Relaxed structures from a DFT study of an O vacancy near the interface of Al2O3 on 4H-SiC(0001)

They can include metastable forms and reference structures, such as a clean host or a free molecule. Learned potentials proposed many of the starting structures, and made any amorphous part.

A periodic cell (Al50C75H4O80Si75), relaxed in r2SCAN:
284
Lattice="11.0974 0 0 -0.4268 11.0892 0 0.2194 0.2714 24.2736" pbc="T T T"
C 0.016 0.118 -0.001
C 8.138 0.806 0.129
C 10.304 3.103 0.206
C 7.294 3.757 0.224
C 4.275 4.473 0.177
C 6.471 6.684 0.181
C 0.434 8.223 0.155
C 5.567 9.641 0.193
C 5.153 1.535 0.31
C 3.442 7.551 0.292
C 8.639 8.913 0.308
C 2.549 10.511 0.298
C 2.202 2.375 0.357
C 1.28 5.266 0.374
C 9.446 5.994 0.411
Si 6.462 0.277 0.813
Si 0.431 1.819 0.762
Si 8.585 2.533 0.787
Si 5.59 3.291 0.845
Si 4.741 6.214 0.763
Si 1.7 7.042 0.846
Si 6.867 8.417 0.818
Si 0.795 9.958 0.775
Si 9.015 10.71 0.778
Si 7.714 5.47 0.883
Si 3.913 9.237 0.922
Si 3.471 1.112 0.979
Si 2.625 4.085 0.995
Si 10.691 4.757 1.044
Si 9.899 7.712 0.978
C 6.45 0.318 2.727
C 0.475 1.807 2.704
C 8.586 2.539 2.716
C 5.586 3.289 2.748
C 4.726 6.25 2.703
C 6.882 8.451 2.727
C 0.878 9.955 2.704
C 9.016 10.688 2.707
C 3.457 1.082 2.818
C 2.605 4.049 2.838
C 7.716 5.493 2.774
C 1.743 6.995 2.754
C 9.878 7.718 2.832
C 3.871 9.239 2.785
C 10.704 4.758 2.871
Si 1.73 0.576 3.381
Si 9.861 1.316 3.362
Si 6.879 2.048 3.361
Si 3.897 2.813 3.431
Si 0.894 3.516 3.425
Si 8.982 4.253 3.42
Si 6.005 5.017 3.384
Si 3.035 5.783 3.406
Si 0.053 6.494 3.45
Si 8.149 7.221 3.401
Si 5.167 7.97 3.367
Si 2.158 8.726 3.381
Si 10.282 9.463 3.389
Si 7.309 10.184 3.357
Si 4.329 10.938 3.417
C 1.746 0.572 5.28
C 9.862 1.319 5.272
C 6.872 2.05 5.27
C 3.891 2.798 5.312
C 0.9 3.52 5.31
C 8.995 4.264 5.308
C 6.01 5.017 5.284
C 3.033 5.764 5.301
C 0.051 6.488 5.326
C 8.149 7.228 5.294
C 5.162 7.969 5.273
C 2.17 8.712 5.283
C 10.288 9.457 5.284
C 7.304 10.183 5.264
C 4.315 10.93 5.3
Si 6.452 0.324 5.908
Si 3.455 1.068 5.918
Si 0.47 1.798 5.921
Si 8.573 2.539 5.916
Si 5.603 3.289 5.917
Si 2.607 4.03 5.928
Si 10.712 4.756 5.932
Si 7.719 5.504 5.921
Si 4.739 6.25 5.924
Si 1.754 6.987 5.937
Si 9.859 7.729 5.919
Si 6.87 8.462 5.912
Si 3.883 9.201 5.916
Si 0.895 9.939 5.918
Si 9.005 10.683 5.905
C 6.442 0.317 7.796
C 3.457 1.066 7.803
C 0.476 1.796 7.808
C 8.568 2.538 7.809
C 5.606 3.29 7.806
C 2.609 4.025 7.817
C 10.714 4.755 7.818
C 7.73 5.507 7.805
C 4.742 6.245 7.814
C 1.755 6.974 7.824
C 9.861 7.728 7.799
C 6.866 8.459 7.803
C 3.882 9.197 7.814
C 0.903 9.927 7.806
C 9.003 10.68 7.795
Si 8.137 0.808 8.436
Si 5.171 1.56 8.424
Si 2.186 2.297 8.443
Si 10.28 3.021 8.431
Si 4.322 4.517 8.441
Si 9.436 6.006 8.442
Si 0.469 8.201 8.448
Si 8.573 8.953 8.436
Si 2.604 10.435 8.449
Si 10.719 11.154 8.431
Si 7.309 3.796 8.456
Si 1.325 5.246 8.458
Si 6.454 6.731 8.454
Si 3.46 7.473 8.457
Si 5.591 9.685 8.459
C 8.117 0.797 10.335
C 5.172 1.569 10.299
C 10.269 3.004 10.312
C 4.324 4.508 10.34
C 9.453 6.018 10.317
C 6.46 6.724 10.341
C 0.479 8.185 10.345
C 8.569 8.955 10.316
C 10.724 11.136 10.317
C 2.194 2.3 10.357
C 7.32 3.812 10.378
C 1.323 5.225 10.368
C 3.452 7.467 10.359
C 5.581 9.678 10.373
C 2.606 10.443 10.356
Si 0.47 1.781 10.904
Si 8.556 2.516 10.9
Si 5.617 3.284 10.93
Si 10.683 4.741 10.946
Si 8.996 10.67 10.91
Si 6.403 0.318 10.986
Si 3.482 1.083 10.961
Si 2.62 4.022 10.953
Si 7.779 5.561 11.037
Si 4.76 6.24 10.952
Si 1.746 6.941 10.971
Si 9.854 7.74 10.962
Si 6.87 8.442 11.002
Si 3.873 9.19 10.968
Si 0.905 9.904 10.957
H 0.495 1.734 12.38
H 4.732 6.211 12.443
O 10.566 4.659 12.529
O 9.079 10.738 12.548
O 6.188 0.391 12.629
O 3.622 1.169 12.641
O 8.448 2.43 12.563
O 5.605 3.195 12.604
O 2.776 4.028 12.637
O 1.831 6.896 12.635
O 9.746 7.907 12.617
O 6.905 8.31 12.602
O 3.754 9.289 12.627
O 0.9 9.714 12.602
O 7.979 5.731 12.666
Al 4.248 10.87 13.515
Al 4.017 2.905 13.567
Al 8.094 7.426 13.564
Al 6.898 2.316 13.735
Al 9.365 4.08 13.675
Al 2.043 8.5 13.667
Al 10.146 9.434 13.696
Al 9.563 1.038 13.77
Al 2.55 5.412 13.953
O 10.331 2.607 14.165
O 10.455 11.104 14.452
O 7.96 1.011 14.619
O 5.112 1.912 14.643
O 7.729 3.745 14.567
O 8.686 8.883 14.625
O 2.734 10.138 14.644
O 3.924 4.37 14.749
O 2.886 7.075 14.737
O 0.503 8.802 14.767
O 2.014 1.638 14.916
Al 1.077 11.01 14.897
O 1.258 4.532 14.972
O 9.75 5.226 15.048
Al 0.708 2.78 15.093
O 5.148 10.494 15.196
O 7.59 6.805 15.252
Al 7.911 5.109 15.702
Al 6.717 11.166 15.825
Al 0.124 5.477 15.983
Al 3.826 9.603 16.112
Al 8.115 8.354 16.234
Al 4.746 1.324 16.266
Al 4.432 4.35 16.438
Al 2.864 7.138 16.503
O 0.981 6.878 16.592
Al 0.407 8.6 16.568
O 10.968 2.386 16.679
O 6.222 4.335 16.737
O 0.586 10.644 16.666
O 4.549 8.01 16.802
O 6.406 1.356 16.919
O 2.315 8.861 16.924
O 7.435 10.006 16.921
O 9.731 8.425 17.084
O 3.46 11.095 17.114
O 4.036 2.724 17.157
O 8.827 5.003 17.292
O 3.241 5.492 17.28
Al 0.197 0.911 17.575
O 0.321 4.698 17.645
Al 6.873 2.922 17.674
Al 10.022 3.55 17.791
O 7.26 7.472 17.78
Al 1.888 10.428 17.946
O 8.529 2.604 18.125
Al 5.503 7.785 18.31
Al 1.872 5.088 18.428
Al 8.508 6.349 18.367
O 9.98 0.21 18.497
O 1.791 1.076 18.468
Al 3.277 2.05 18.607
O 0.584 8.972 18.66
Al 7.295 10.313 18.73
Al 9.926 8.799 18.844
O 5.68 9.537 18.915
O 10.589 2.661 19.34
O 6.163 3.349 19.33
O 2.363 3.487 19.251
O 9.78 7.083 19.348
O 5.503 6.245 19.435
O 4.597 1.106 19.54
Al 9.185 1.474 19.489
O 2.604 10.045 19.508
O 3.742 7.92 19.62
O 7.437 0.792 19.657
O 1.667 6.364 19.67
Al 1.96 8.273 19.672
O 8.445 9.35 19.706
Al 4.3 10.353 19.669
O 8.163 5.335 19.78
Al 6.512 4.945 19.977
Al 0.986 2.789 20.198
Al 5.965 1.96 20.429
Al 4.444 6.839 20.77
Al 9.381 6.201 20.904
O 0.692 4.189 21.217
O 1.423 1.401 21.308
O 9.654 1.108 21.41
Al 1.477 5.851 21.42
O 10.498 9.778 21.405
O 4.436 10.16 21.442
O 1.7 8.485 21.477
Al 8.616 9.19 21.509
O 4.442 2.622 21.576
O 3.422 5.573 21.574
O 8.242 7.365 21.631
O 10.925 6.768 21.709
O 5.659 7.772 21.73
O 7.176 2.296 21.816
O 6.434 5.056 21.801
O 9.22 4.651 22.032
O 7.224 10.267 21.989
Al 11.151 0.355 22.114
Al 3.033 1.568 22.117
Al 2.948 9.478 22.196
Al 8.174 0.878 22.409
Al 6.845 6.746 22.507
Al 0.069 8.412 22.471
Al 5.686 9.448 22.511
Al 7.653 3.902 22.551
Al 3.991 4.166 22.593
Al 10.832 4.255 22.735
O 2.627 11.058 23.01
O 2.661 2.92 23.177
O 1.223 5.321 23.219
O 3.715 8.274 23.171
O 9.27 8.999 23.202
H 5.36 1.805 23.489
H 9.707 6.319 23.598

A periodic cell (Al50C75H4O80Si75, charge -1, net moment 1 μB), relaxed in r2SCAN:
284
Lattice="11.0974 0 0 -0.4268 11.0892 0 0.2194 0.2714 24.2736" pbc="T T T"
C 0.038 0.11 0.022
C 8.159 0.796 0.129
C 10.327 3.109 0.194
C 7.305 3.746 0.232
C 4.283 4.457 0.166
C 6.486 6.674 0.184
C 0.453 8.214 0.162
C 5.591 9.623 0.238
C 5.174 1.517 0.308
C 3.462 7.548 0.307
C 8.663 8.907 0.311
C 2.221 2.344 0.351
C 1.3 5.264 0.386
C 9.462 5.987 0.424
C 2.623 10.413 0.5
Si 6.484 0.264 0.815
Si 0.447 1.805 0.754
Si 8.608 2.525 0.778
Si 5.598 3.272 0.837
Si 4.752 6.201 0.754
Si 6.891 8.407 0.825
Si 0.843 9.956 0.764
Si 9.046 10.707 0.775
Si 7.728 5.459 0.884
Si 1.722 7.038 0.857
Si 3.488 1.058 0.953
Si 2.638 4.06 0.988
Si 10.711 4.747 1.048
Si 9.921 7.706 0.986
Si 3.948 9.209 0.995
C 6.468 0.306 2.736
C 0.491 1.799 2.709
C 8.605 2.528 2.718
C 5.601 3.275 2.749
C 4.743 6.234 2.707
C 6.907 8.433 2.741
C 0.894 9.939 2.727
C 9.031 10.675 2.715
C 3.478 1.072 2.822
C 2.62 4.035 2.838
C 7.732 5.48 2.78
C 1.762 6.986 2.768
C 9.897 7.707 2.841
C 10.721 4.748 2.879
C 3.913 9.204 2.851
Si 1.751 0.564 3.38
Si 9.879 1.304 3.361
Si 6.896 2.036 3.359
Si 3.912 2.796 3.428
Si 0.911 3.502 3.426
Si 8.998 4.24 3.42
Si 6.021 5.001 3.382
Si 3.052 5.769 3.406
Si 8.17 7.207 3.407
Si 5.196 7.946 3.392
Si 2.18 8.715 3.399
Si 10.3 9.454 3.395
Si 7.327 10.171 3.361
Si 4.346 10.925 3.427
Si 0.072 6.484 3.454
C 1.761 0.562 5.288
C 9.875 1.307 5.279
C 6.887 2.039 5.274
C 3.905 2.788 5.317
C 0.914 3.51 5.316
C 9.01 4.252 5.313
C 6.024 5.003 5.289
C 3.048 5.752 5.307
C 0.066 6.477 5.334
C 8.167 7.214 5.304
C 5.184 7.949 5.296
C 2.184 8.7 5.303
C 10.3 9.445 5.296
C 7.317 10.17 5.274
C 4.331 10.92 5.314
Si 6.467 0.313 5.912
Si 3.468 1.058 5.921
Si 0.483 1.787 5.923
Si 8.586 2.528 5.918
Si 5.616 3.277 5.918
Si 2.621 4.019 5.929
Si 10.725 4.745 5.934
Si 7.734 5.491 5.925
Si 4.755 6.233 5.932
Si 1.769 6.975 5.943
Si 9.874 7.717 5.925
Si 6.888 8.449 5.922
Si 3.9 9.188 5.923
Si 0.908 9.929 5.924
Si 9.018 10.672 5.91
C 6.454 0.308 7.803
C 3.467 1.056 7.809
C 0.486 1.786 7.814
C 8.579 2.528 7.814
C 5.617 3.28 7.811
C 2.62 4.014 7.822
C 10.724 4.745 7.823
C 7.741 5.496 7.812
C 4.753 6.232 7.824
C 1.766 6.963 7.833
C 9.872 7.717 7.807
C 6.88 8.449 7.815
C 3.895 9.186 7.823
C 0.913 9.918 7.814
C 9.014 10.67 7.803
Si 8.149 0.799 8.44
Si 5.181 1.55 8.426
Si 2.195 2.287 8.445
Si 10.29 3.011 8.435
Si 4.332 4.505 8.447
Si 9.446 5.997 8.448
Si 8.585 8.944 8.444
Si 10.729 11.144 8.437
Si 7.318 3.785 8.461
Si 1.334 5.235 8.461
Si 6.465 6.72 8.461
Si 3.471 7.462 8.463
Si 0.479 8.191 8.454
Si 5.603 9.676 8.464
Si 2.615 10.424 8.452
C 8.126 0.789 10.338
C 5.178 1.56 10.301
C 10.275 2.995 10.318
C 4.33 4.498 10.346
C 9.459 6.01 10.325
C 6.468 6.715 10.348
C 8.578 8.947 10.325
C 10.731 11.128 10.326
C 2.2 2.29 10.358
C 7.324 3.803 10.386
C 1.328 5.215 10.372
C 3.46 7.457 10.365
C 0.485 8.176 10.352
C 5.591 9.671 10.378
C 2.614 10.433 10.357
Si 0.477 1.773 10.909
Si 8.562 2.507 10.905
Si 5.619 3.273 10.939
Si 9.002 10.663 10.919
Si 6.411 0.313 10.987
Si 3.488 1.072 10.958
Si 2.625 4.012 10.954
Si 10.688 4.732 10.953
Si 7.785 5.552 11.044
Si 4.766 6.23 10.957
Si 1.753 6.932 10.973
Si 9.86 7.732 10.974
Si 6.877 8.434 11.007
Si 3.883 9.182 10.971
Si 0.913 9.895 10.961
H 0.502 1.733 12.386
H 4.737 6.2 12.448
O 10.562 4.651 12.536
O 6.198 0.4 12.628
O 3.621 1.155 12.634
O 8.447 2.421 12.567
O 5.594 3.182 12.613
O 2.769 4.019 12.636
O 1.828 6.885 12.636
O 9.745 7.903 12.628
O 6.907 8.301 12.607
O 3.77 9.284 12.624
O 0.908 9.704 12.605
O 9.074 10.734 12.557
O 7.985 5.722 12.675
Al 4.262 10.862 13.519
Al 3.991 2.882 13.574
Al 8.09 7.425 13.582
Al 6.892 2.303 13.734
Al 9.347 4.089 13.681
Al 2.031 8.496 13.676
Al 10.143 9.426 13.717
Al 9.559 1.039 13.778
Al 2.547 5.414 13.948
O 10.319 2.612 14.175
O 10.47 11.108 14.44
O 7.954 1.009 14.627
O 5.083 1.88 14.642
O 7.712 3.744 14.564
O 8.676 8.885 14.639
O 2.729 10.141 14.624
O 3.912 4.36 14.746
O 2.891 7.079 14.724
O 0.488 8.772 14.768
O 2.023 1.67 14.883
Al 1.095 11.036 14.882
O 1.245 4.551 14.957
Al 0.704 2.799 15.092
O 9.726 5.234 15.052
O 5.174 10.439 15.153
O 7.567 6.81 15.258
Al 7.865 5.109 15.712
Al 6.693 11.167 15.829
Al 0.108 5.501 15.964
Al 3.845 9.6 16.089
Al 4.707 1.359 16.285
Al 8.094 8.367 16.259
Al 4.417 4.366 16.438
Al 2.878 7.157 16.489
O 0.992 6.879 16.596
Al 0.407 8.607 16.586
O 0.606 10.651 16.634
O 10.994 2.399 16.682
O 6.204 4.33 16.716
O 4.56 8.016 16.785
O 6.365 1.354 16.907
O 2.325 8.865 16.893
O 7.417 10.026 16.942
O 9.719 8.443 17.092
O 3.469 11.087 17.066
O 4.012 2.753 17.175
O 8.773 5.02 17.298
O 3.237 5.516 17.254
Al 0.239 0.918 17.558
O 0.268 4.726 17.613
Al 6.86 2.912 17.661
Al 9.966 3.566 17.755
O 7.231 7.499 17.795
Al 1.92 10.436 17.916
O 8.516 2.547 18.022
Al 5.444 7.797 18.345
O 1.829 1.071 18.421
Al 1.824 5.167 18.37
Al 8.492 6.382 18.378
O 10.063 0.229 18.521
Al 3.233 2.115 18.638
O 0.592 8.98 18.62
Al 7.241 10.315 18.753
Al 9.93 8.852 18.861
O 5.638 9.56 18.959
O 2.289 3.568 19.188
O 10.47 2.79 19.343
O 6.179 3.352 19.321
O 5.516 6.231 19.445
O 9.761 7.125 19.358
O 4.568 1.124 19.54
Al 9.204 1.462 19.497
O 3.772 7.879 19.538
O 2.614 10.011 19.475
O 7.431 0.808 19.645
O 1.642 6.419 19.616
Al 1.983 8.271 19.638
O 8.432 9.393 19.704
Al 4.275 10.385 19.747
O 8.172 5.346 19.782
Al 6.527 4.942 19.989
Al 0.861 3.047 20.155
Al 5.946 1.98 20.438
Al 4.433 6.836 20.758
Al 9.362 6.225 20.913
O 1.248 1.715 21.193
O 0.627 4.42 21.17
O 9.681 1.03 21.387
Al 1.469 6.051 21.428
O 10.534 9.745 21.368
O 4.387 2.653 21.513
O 1.768 8.278 21.48
Al 8.607 9.22 21.51
O 4.365 10.197 21.527
O 3.408 5.598 21.569
O 8.207 7.395 21.619
O 5.615 7.768 21.746
O 7.178 2.29 21.817
O 6.441 5.055 21.806
O 10.859 6.81 21.754
Al 2.879 1.597 21.937
Al 0.265 0.342 22.048
O 7.185 10.255 22.008
O 9.2 4.676 22.053
Al 2.816 9.528 22.262
O 1.94 11.031 22.287
Al 8.212 0.859 22.397
Al 6.829 6.754 22.501
Al 0.027 8.426 22.496
Al 7.653 3.899 22.559
Al 3.947 4.16 22.576
Al 5.615 9.438 22.561
Al 10.839 4.334 22.73
O 2.67 2.867 23.17
O 1.248 5.361 23.225
O 3.726 8.357 23.217
O 9.294 9.005 23.195
H 5.366 1.78 23.486
H 9.715 6.322 23.61

A periodic cell (Al50C75H4O80Si75, charge +1, net moment 1 μB), relaxed in r2SCAN:
284
Lattice="11.0974 0 0 -0.4268 11.0892 0 0.2194 0.2714 24.2736" pbc="T T T"
C 0.002 0.099 0.012
C 8.124 0.794 0.132
C 10.294 3.08 0.2
C 7.286 3.753 0.218
C 4.268 4.444 0.18
C 6.48 6.672 0.228
C 0.399 8.198 0.178
C 5.552 9.636 0.187
C 5.145 1.517 0.312
C 3.416 7.508 0.258
C 8.601 8.849 0.33
C 2.549 10.472 0.254
C 2.195 2.337 0.363
C 1.271 5.233 0.364
C 9.439 5.977 0.432
Si 6.445 0.268 0.825
Si 0.425 1.805 0.781
Si 8.578 2.531 0.794
Si 5.582 3.271 0.849
Si 4.725 6.19 0.768
Si 0.804 9.932 0.772
Si 9.009 10.737 0.794
Si 7.711 5.454 0.915
Si 1.686 7.011 0.85
Si 6.801 8.412 0.871
Si 3.882 9.207 0.889
Si 3.462 1.068 0.975
Si 2.617 4.053 0.996
Si 10.686 4.732 1.045
Si 9.915 7.68 1.024
C 6.44 0.296 2.73
C 0.464 1.784 2.709
C 8.575 2.518 2.717
C 5.58 3.266 2.749
C 4.714 6.224 2.704
C 0.871 9.933 2.701
C 9.001 10.655 2.7
C 3.449 1.052 2.814
C 2.596 4.021 2.837
C 7.71 5.469 2.793
C 1.726 6.966 2.756
C 6.863 8.433 2.752
C 3.86 9.203 2.763
C 10.696 4.732 2.872
C 9.866 7.695 2.858
Si 1.726 0.551 3.385
Si 9.854 1.301 3.366
Si 6.868 2.027 3.368
Si 3.89 2.784 3.43
Si 0.888 3.494 3.432
Si 8.977 4.231 3.433
Si 5.994 4.993 3.393
Si 3.024 5.755 3.409
Si 8.137 7.197 3.42
Si 5.143 7.943 3.377
Si 2.149 8.699 3.378
Si 10.283 9.441 3.4
Si 7.292 10.165 3.372
Si 4.315 10.906 3.412
Si 0.047 6.466 3.463
C 1.739 0.551 5.279
C 9.854 1.295 5.269
C 6.864 2.029 5.271
C 3.884 2.774 5.309
C 0.893 3.498 5.312
C 8.989 4.242 5.313
C 6.001 4.995 5.287
C 3.025 5.74 5.3
C 0.043 6.464 5.332
C 8.139 7.207 5.303
C 5.151 7.947 5.277
C 2.163 8.69 5.279
C 10.281 9.439 5.287
C 7.296 10.163 5.269
C 4.307 10.904 5.295
Si 6.442 0.303 5.912
Si 3.449 1.046 5.918
Si 0.464 1.777 5.923
Si 8.563 2.518 5.92
Si 5.594 3.268 5.921
Si 2.601 4.008 5.93
Si 10.706 4.734 5.94
Si 7.71 5.483 5.928
Si 4.73 6.228 5.929
Si 1.748 6.966 5.938
Si 9.851 7.709 5.924
Si 6.858 8.442 5.919
Si 3.873 9.179 5.92
Si 0.89 9.919 5.92
Si 8.997 10.663 5.911
C 6.434 0.298 7.796
C 3.452 1.048 7.801
C 0.471 1.777 7.806
C 8.564 2.517 7.807
C 5.601 3.271 7.806
C 2.605 4.005 7.815
C 10.71 4.736 7.819
C 7.725 5.488 7.805
C 4.737 6.227 7.816
C 1.752 6.955 7.821
C 9.856 7.71 7.798
C 6.859 8.44 7.805
C 3.876 9.178 7.814
C 0.899 9.909 7.804
C 8.997 10.662 7.794
Si 8.13 0.79 8.437
Si 5.165 1.542 8.425
Si 2.181 2.279 8.444
Si 10.275 3.002 8.431
Si 4.317 4.498 8.442
Si 9.432 5.988 8.44
Si 0.467 8.182 8.445
Si 8.567 8.936 8.435
Si 2.6 10.418 8.449
Si 10.713 11.137 8.427
Si 7.304 3.778 8.455
Si 1.322 5.229 8.456
Si 6.449 6.712 8.457
Si 3.455 7.455 8.458
Si 5.584 9.666 8.462
C 8.111 0.782 10.334
C 5.168 1.554 10.299
C 10.265 2.988 10.31
C 4.321 4.492 10.337
C 9.452 6.003 10.31
C 6.459 6.707 10.343
C 0.48 8.168 10.338
C 8.566 8.941 10.311
C 10.719 11.123 10.308
C 2.19 2.286 10.356
C 7.318 3.797 10.372
C 1.324 5.212 10.363
C 3.45 7.45 10.358
C 5.576 9.66 10.373
C 2.604 10.431 10.354
Si 0.467 1.765 10.902
Si 8.552 2.502 10.897
Si 5.616 3.271 10.923
Si 10.686 4.728 10.937
Si 9.855 7.725 10.949
Si 0.9 9.891 10.94
Si 8.992 10.658 10.904
Si 6.397 0.299 10.987
Si 3.479 1.072 10.963
Si 2.618 4.008 10.953
Si 7.782 5.544 11.033
Si 4.758 6.223 10.952
Si 1.746 6.925 10.972
Si 6.869 8.426 11
Si 3.868 9.173 10.966
H 0.489 1.717 12.378
H 4.729 6.195 12.444
O 10.585 4.657 12.52
O 9.081 10.736 12.54
O 6.176 0.362 12.626
O 3.622 1.167 12.644
O 8.443 2.426 12.561
O 5.61 3.197 12.595
O 2.774 4.026 12.634
O 1.843 6.884 12.639
O 9.755 7.898 12.6
O 6.912 8.294 12.6
O 3.734 9.273 12.628
O 0.889 9.705 12.582
O 8.001 5.709 12.664
Al 8.122 7.426 13.545
Al 4.236 10.862 13.503
Al 4.023 2.922 13.562
Al 6.901 2.338 13.742
Al 9.364 4.104 13.654
Al 2.054 8.514 13.65
Al 10.173 9.45 13.654
Al 9.564 1.051 13.756
Al 2.552 5.436 13.94
O 10.324 2.625 14.156
O 10.473 11.122 14.424
O 7.961 1.019 14.616
O 5.138 1.952 14.639
O 7.733 3.76 14.568
O 8.723 8.89 14.598
O 2.72 10.167 14.63
O 3.932 4.401 14.735
O 2.905 7.105 14.745
O 0.504 8.796 14.73
O 2.019 1.678 14.92
Al 1.079 11.062 14.902
O 1.262 4.553 14.971
O 9.757 5.26 15.021
Al 0.7 2.804 15.083
O 7.598 6.825 15.236
O 5.135 10.512 15.204
Al 7.928 5.13 15.678
Al 6.712 11.18 15.818
Al 0.124 5.493 15.976
Al 3.797 9.649 16.116
Al 8.157 8.366 16.19
Al 4.76 1.364 16.251
Al 4.431 4.385 16.423
Al 2.849 7.162 16.508
Al 0.409 8.617 16.5
O 0.973 6.897 16.596
O 10.939 2.387 16.665
O 0.538 10.667 16.672
O 6.22 4.39 16.756
O 6.42 1.388 16.93
O 4.52 8.064 16.916
O 2.275 8.891 16.88
O 7.429 9.988 16.892
O 4.04 2.761 17.135
O 9.761 8.424 17.062
O 3.413 11.164 17.064
O 8.867 4.999 17.255
O 3.246 5.523 17.278
Al 11.221 0.924 17.607
O 0.337 4.709 17.647
Al 6.842 2.975 17.709
O 7.343 7.447 17.747
Al 10.037 3.558 17.776
Al 1.868 10.447 17.919
O 8.498 2.712 18.211
Al 8.548 6.301 18.347
Al 5.684 7.845 18.257
Al 1.889 5.111 18.431
O 9.794 0.273 18.451
O 1.753 1.074 18.499
Al 3.266 2.053 18.559
O 0.565 9.053 18.742
Al 7.426 10.398 18.699
Al 9.943 8.704 18.817
O 5.758 9.538 18.948
O 2.376 3.494 19.234
O 10.636 2.62 19.289
O 9.847 7.002 19.313
O 2.752 9.984 19.345
O 6.099 3.446 19.36
O 4.604 1.157 19.487
Al 9.143 1.569 19.521
O 5.402 6.468 19.528
O 7.418 0.837 19.682
O 1.743 6.419 19.677
O 8.49 9.314 19.674
Al 4.396 10.434 19.662
O 8.095 5.391 19.775
Al 1.882 8.366 19.807
Al 6.421 5.077 19.969
Al 1.023 2.744 20.172
Al 5.929 2.022 20.444
O 3.53 8.156 20.523
Al 9.424 6.192 20.893
Al 4.483 6.891 21.082
O 0.69 4.159 21.186
O 1.443 1.366 21.316
O 9.685 1.246 21.424
Al 1.522 5.788 21.411
O 1.462 8.873 21.496
Al 8.595 9.204 21.482
O 4.548 10.354 21.454
O 4.453 2.566 21.6
O 3.443 5.481 21.602
O 8.312 7.378 21.61
O 10.302 9.841 21.597
O 10.991 6.791 21.692
O 7.181 2.369 21.811
O 6.426 5.169 21.809
O 5.781 7.905 21.865
O 9.233 4.675 22.016
Al 3.08 9.314 21.99
O 7.313 10.367 21.978
Al 11.148 0.411 22.147
Al 3.067 1.458 22.137
Al 8.205 0.976 22.4
Al 7.635 3.97 22.534
Al 0.07 8.436 22.498
Al 5.789 9.608 22.493
Al 3.972 4.083 22.618
Al 6.938 6.815 22.565
Al 10.837 4.213 22.717
O 2.694 10.942 22.999
O 3.559 8.035 23.099
O 2.663 2.835 23.182
O 1.22 5.266 23.209
O 9.08 8.852 23.29
H 5.363 1.779 23.491
H 9.708 6.315 23.618
